Computed properties of BaSrZn4 (P6/mmm)

BaSrZn4 was built from BaSrAu4 (P6/mmm; itself a constructed crystal) by replacing Au by Zn.

We optimised the atoms and lattice with plane-wave r2SCAN in our DFT code, keeping the symmetry. For comparison we relaxed it with PBEsol (our DFT code).

Computing times, on virtual CPUs of a shared AMD EPYC server
Method | k-points | One run
r2SCAN (our DFT code) | 8×8×4 | 35 s on 1 CPU
PBEsol (our DFT code) | 8×8×4 | 17 s on 1 CPU
SCAN (GPAW) | 8×8×4 | not given
rMS-RPBEl (VASP) | 8×8×4 | not given
HSE06 (our DFT code) | 7×7×3 | 59 s on 2 CPUs
HSE12 (our DFT code) | 7×7×3 | 66 s on 2 CPUs
One run is the wall time to compute the 6-atom cell from scratch, at fixed geometry with those k-points, plus any analysis of its bands, orbitals and charges, which differs between methods.

The plasma energy is the unscreened one, from the bands' slopes on the Fermi surface, which was sampled on a fine grid of its own, and not on the k-mesh. It is not the plasmon's energy, which is shifted by transitions between bands. Among metals that have been measured, Drude fits to optical data mostly come within 10% of such values for simple and noble metals. They are up to about 40% lower for transition metals and their compounds, and lower still for strongly correlated ones. The mean over directions is a root mean square, and can be far from the value in any one direction: here the values in the basal plane and along c differ by a factor of up to 1.6. The resistivity is only the part that phonons cause in a perfect, ordered crystal, by the Boltzmann equation with harmonic phonons and no thermal expansion. In tests, half of 74 compounds measured 1.1 to 2 times r2SCAN's value, or 1.2 to 2.1 times PBEsol's, in part from their defects. A quarter measured more, carbides often several times as much, and a few about a third less than was computed. The mean over directions is the inverse of the mean conductivity, and is near a polycrystal's value.

Method | Formation energy (eV/atom) | Volume per atom (Å³) | Resistivity from phonons at 300 K (mean over directions), in μΩ cm | Drude plasma energy (mean over directions), in eV
r2SCAN | −0.222 | 26.52 | 39.1 | 4.83
PBEsol | −0.178 | 25.38 | 45.4 | 4.66

It has no band gap in r2SCAN. It has none in HSE06 or HSE12 either.

At 0 K, r2SCAN finds no imaginary vibration in a supercell of 108 atoms.

The crystal is hexagonal (P6/mmm). Its primitive cell in POSCAR format:
BaSrZn4
1.0
4.5776 0 0
-2.2888 3.9644 0
0 0 8.7691
Sr Ba Zn
1 1 4
Direct
0 0 0.5
0 0 0
0.3333 0.6667 0.2693
0.6667 0.3333 0.7307
0.6667 0.3333 0.2693
0.3333 0.6667 0.7307